Relaxed structures: Ima2 Sr2In2O5(100) on Fm-3m HgF2(110)

2 cells of Sr2In2O5(100) on 3 of HgF2(110), with [001] along [001]; the film is strained by −3.0% and −4.8% in the plane and +4.2% along its normal. The learned potential PET-MAD placed the film on the substrate, for up to three pairs of terminations. DFT then relaxed up to 6 Å on each side of the interface, with the rest of the substrate held and the rest of the film rigid, and the same atoms of each slab alone.

The interface (72 F, 36 Hg, 24 In, 60 O and 24 Sr atoms), relaxed in r2SCAN+rVV10:
216
Lattice="0 5.54 0 -11.7521 0 0 0 0 61.44" pbc="T T F"
F -11.363 1.44 6.611
F -7.446 1.44 6.611
F -3.529 1.44 6.611
F -8.228 4.096 6.619
F -4.311 4.096 6.619
F -0.393 4.096 6.619
Hg -9.794 2.766 6.731
Hg -5.877 2.766 6.731
Hg -1.959 2.766 6.731
F -9.604 1.333 8.739
F -5.686 1.333 8.739
F -1.769 1.333 8.739
F -9.986 4.19 8.745
F -6.069 4.19 8.745
F -2.151 4.19 8.745
Hg -7.839 5.534 8.666
Hg -3.922 5.534 8.666
Hg -0.005 5.534 8.666
F -11.682 1.396 10.695
F -7.764 1.396 10.695
F -3.847 1.396 10.695
Hg -9.792 2.77 10.699
Hg -5.875 2.77 10.699
Hg -1.957 2.77 10.699
F -7.906 4.145 10.698
F -3.988 4.145 10.698
F -0.071 4.145 10.698
Hg -7.835 0 12.649
Hg -3.917 0 12.649
Hg 0 0 12.649
F -9.793 1.385 12.649
F -5.876 1.385 12.649
F -1.959 1.385 12.649
F -9.793 4.155 12.649
F -5.876 4.155 12.649
F -1.959 4.155 12.649
F -7.835 1.385 14.608
F -3.917 1.385 14.608
F 0 1.385 14.608
Hg -9.793 2.77 14.608
Hg -5.876 2.77 14.608
Hg -1.959 2.77 14.608
F -7.835 4.155 14.608
F -3.917 4.155 14.608
F 0 4.155 14.608
Hg -7.835 0 16.566
Hg -3.917 0 16.566
Hg 0 0 16.566
F -9.793 1.385 16.566
F -5.876 1.385 16.566
F -1.959 1.385 16.566
F -9.793 4.155 16.566
F -5.876 4.155 16.566
F -1.959 4.155 16.566
F -7.835 1.385 18.525
F -3.917 1.385 18.525
F 0 1.385 18.525
Hg -9.793 2.77 18.525
Hg -5.876 2.77 18.525
Hg -1.959 2.77 18.525
F -7.835 4.155 18.525
F -3.917 4.155 18.525
F 0 4.155 18.525
Hg -7.835 0 20.484
Hg -3.917 0 20.484
Hg 0 0 20.484
F -9.793 1.385 20.484
F -5.876 1.385 20.484
F -1.959 1.385 20.484
F -9.793 4.155 20.484
F -5.876 4.155 20.484
F -1.959 4.155 20.484
F -7.835 1.385 22.442
F -3.917 1.385 22.442
F 0 1.385 22.442
Hg -9.793 2.77 22.442
Hg -5.876 2.77 22.442
Hg -1.959 2.77 22.442
F -7.835 4.155 22.442
F -3.917 4.155 22.442
F 0 4.155 22.442
Hg -3.838 0.071 24.336
F -5.794 1.319 24.303
F -9.756 4.167 24.372
F -5.932 4.152 24.419
Hg -7.849 5.532 24.393
Hg -0.06 5.471 24.434
F -10.141 1.316 24.538
F -1.841 1.5 24.478
F -1.874 4.22 24.503
F -7.874 1.792 25.746
F -3.878 1.604 26.225
Hg -5.894 2.822 26.238
Hg -9.683 2.857 26.32
F -3.897 4.341 26.284
Hg -1.937 2.699 26.551
F -11.678 3.637 26.628
F -7.962 4.424 26.689
F -1.251 0.407 27.236
F -6.234 1.058 27.767
F -9.918 1.199 27.945
Hg -3.92 5.476 28.07
F -5.592 3.662 28.382
F -2.696 3.333 28.613
Hg -7.819 4.996 28.93
Hg -1.137 5.318 29.22
F -0.424 2.261 29.382
In -10.094 2.428 29.593
O -8.047 2.856 29.605
F -10.42 4.536 29.61
In -5.986 2.014 29.657
O -4.077 0.98 29.786
O -7.044 0.406 30.688
Sr -2.4 2.471 30.953
O -1.417 4.886 31.206
O -5.272 2.847 31.445
O -10.382 2.012 31.542
Sr -4.874 5.24 31.755
Sr -10.747 5.164 31.958
Sr -7.793 2.361 32.102
O -3.121 1.274 33.086
O -9.265 3.9 33.453
In -1.853 5.214 33.46
In -4.788 2.427 33.584
O -3.519 4.043 33.568
O -6.051 0.792 33.716
In -10.69 2.383 33.671
O -9.051 1.084 33.785
O -0.395 3.803 33.901
O -0.315 0.921 33.998
In -7.689 5.134 33.952
O -6.43 3.558 34.104
Sr -1.963 2.463 35.385
Sr -10.63 5.183 35.522
Sr -4.641 5.157 35.528
Sr -7.911 2.391 35.623
O -10.278 2.25 36.02
O -4.402 2.25 36.02
O -8.16 5.011 36.023
O -2.284 5.011 36.023
O -7.121 1.946 37.88
O -1.245 1.946 37.88
In -11.002 2.613 37.879
In -5.126 2.613 37.879
O -11.317 4.709 37.88
O -5.441 4.709 37.88
In -7.436 5.39 37.88
In -1.56 5.39 37.88
O -10.275 2.245 39.736
O -4.399 2.245 39.736
O -8.161 5.009 39.736
O -2.285 5.009 39.736
Sr -7.856 2.449 40.228
Sr -1.98 2.449 40.228
Sr -10.578 5.204 40.223
Sr -4.702 5.204 40.223
O -6.295 1.034 41.732
O -0.419 1.034 41.732
O -6.245 3.809 41.735
O -0.369 3.809 41.735
In -10.68 2.398 42.01
In -4.804 2.398 42.01
In -7.742 5.17 42.008
In -1.866 5.17 42.008
O -9.188 1.034 42.285
O -3.312 1.034 42.285
O -9.227 3.799 42.284
O -3.351 3.799 42.284
Sr -7.639 2.433 43.796
Sr -1.763 2.433 43.796
Sr -10.792 5.213 43.792
Sr -4.916 5.213 43.792
O -11.098 2.241 44.283
O -5.222 2.241 44.283
O -7.34 5.02 44.28
O -1.464 5.02 44.28
O -8.379 1.939 46.14
O -2.503 1.939 46.14
In -10.374 2.62 46.14
In -4.498 2.62 46.14
O -10.059 4.716 46.14
O -4.183 4.716 46.14
In -8.064 5.383 46.139
In -2.188 5.383 46.139
O -11.099 2.239 47.996
O -5.223 2.239 47.996
O -7.337 5.015 47.996
O -1.46 5.015 47.996
Sr -7.64 2.434 48.484
Sr -1.764 2.434 48.484
Sr -10.794 5.219 48.488
Sr -4.918 5.219 48.488
O -9.008 1.152 50.003
O -3.132 1.152 50.003
O -9.447 3.936 50.036
O -3.571 3.936 50.036
In -10.675 2.327 50.232
In -4.799 2.327 50.232
In -7.738 5.098 50.423
In -1.862 5.098 50.423
O -5.996 0.701 50.519
O -0.12 0.701 50.519
O -6.482 3.456 50.588
O -0.606 3.456 50.588
Sr -10.505 5 52.081
Sr -4.629 5 52.081
Sr -7.815 2.193 52.355
Sr -1.939 2.193 52.355
O -8.15 5.22 52.486
O -2.274 5.22 52.486
O -10.284 2.369 52.683
O -4.408 2.369 52.683
In -11.05 2.268 54.522
In -5.174 2.268 54.522
O -7.069 2.296 54.79
O -1.193 2.296 54.79

The strained slab of Ima2 Sr2In2O5(100) alone (24 In, 60 O and 24 Sr atoms), relaxed in r2SCAN+rVV10:
108
Lattice="0 5.54 0 -11.7521 0 0 0 0 40.32" pbc="T T F"
O -6.836 1.806 7.134
In -5.01 1.737 7.908
In -8.061 0.413 7.957
O -3.448 0.67 8.329
O -9.648 1.356 8.63
O -7.178 5.083 9.569
O -5.138 2.589 9.788
Sr -2.174 2.187 9.947
O -1.299 4.42 9.937
Sr -10.871 5.364 10.023
Sr -7.7 2.579 10.153
Sr -4.69 5.006 10.216
O -9.413 3.939 11.349
O -0.432 1.207 11.627
O -3.301 0.9 11.785
O -9.119 1.21 11.883
O -3.377 3.699 11.934
In -1.748 5.029 11.893
In -7.805 5.163 11.938
In -4.852 2.301 12.013
In -10.708 2.53 12.164
O -6.486 3.603 12.19
O -6.206 0.824 12.292
O -0.3 3.9 12.834
Sr -7.792 2.343 13.83
Sr -2.034 2.369 13.759
Sr -4.641 5.096 13.785
Sr -10.521 5.312 13.925
O -10.281 2.24 14.303
O -4.405 2.24 14.303
O -8.163 5.001 14.306
O -2.287 5.001 14.306
O -7.125 1.936 16.163
O -1.248 1.936 16.163
In -11.005 2.603 16.162
In -5.129 2.603 16.162
O -11.321 4.699 16.163
O -5.445 4.699 16.163
In -7.439 5.38 16.163
In -1.563 5.38 16.163
O -10.278 2.235 18.019
O -4.402 2.235 18.019
O -8.164 4.999 18.019
O -2.288 4.999 18.019
Sr -7.86 2.439 18.511
Sr -1.984 2.439 18.511
Sr -10.581 5.194 18.507
Sr -4.705 5.194 18.507
O -6.299 1.024 20.015
O -0.423 1.024 20.015
O -6.249 3.799 20.018
O -0.373 3.799 20.018
In -10.684 2.389 20.293
In -4.808 2.389 20.293
In -7.745 5.16 20.292
In -1.869 5.16 20.292
O -9.192 1.024 20.569
O -3.316 1.024 20.569
O -9.23 3.789 20.567
O -3.354 3.789 20.567
Sr -7.642 2.423 22.079
Sr -1.766 2.423 22.079
Sr -10.795 5.203 22.075
Sr -4.919 5.203 22.075
O -11.101 2.231 22.566
O -5.225 2.231 22.566
O -7.343 5.01 22.564
O -1.467 5.01 22.564
O -8.383 1.929 24.423
O -2.507 1.929 24.423
In -10.377 2.61 24.423
In -4.501 2.61 24.423
O -10.063 4.706 24.423
O -4.187 4.706 24.423
In -8.068 5.373 24.423
In -2.191 5.373 24.423
O -11.102 2.229 26.279
O -5.226 2.229 26.279
O -7.34 5.005 26.279
O -1.464 5.005 26.279
Sr -7.643 2.424 26.767
Sr -1.767 2.424 26.767
Sr -10.798 5.209 26.771
Sr -4.922 5.209 26.771
O -9.011 1.142 28.286
O -3.135 1.142 28.286
O -9.45 3.926 28.319
O -3.574 3.926 28.319
In -10.679 2.317 28.515
In -4.803 2.317 28.515
In -7.742 5.088 28.707
In -1.866 5.088 28.707
O -6 0.691 28.802
O -0.124 0.691 28.802
O -6.486 3.446 28.871
O -0.609 3.446 28.871
Sr -10.509 4.99 30.364
Sr -4.633 4.99 30.364
Sr -7.818 2.184 30.638
Sr -1.942 2.184 30.638
O -8.154 5.211 30.769
O -2.278 5.211 30.769
O -10.288 2.359 30.966
O -4.412 2.359 30.966
In -11.054 2.258 32.805
In -5.178 2.258 32.805
O -7.072 2.287 33.074
O -1.196 2.287 33.074
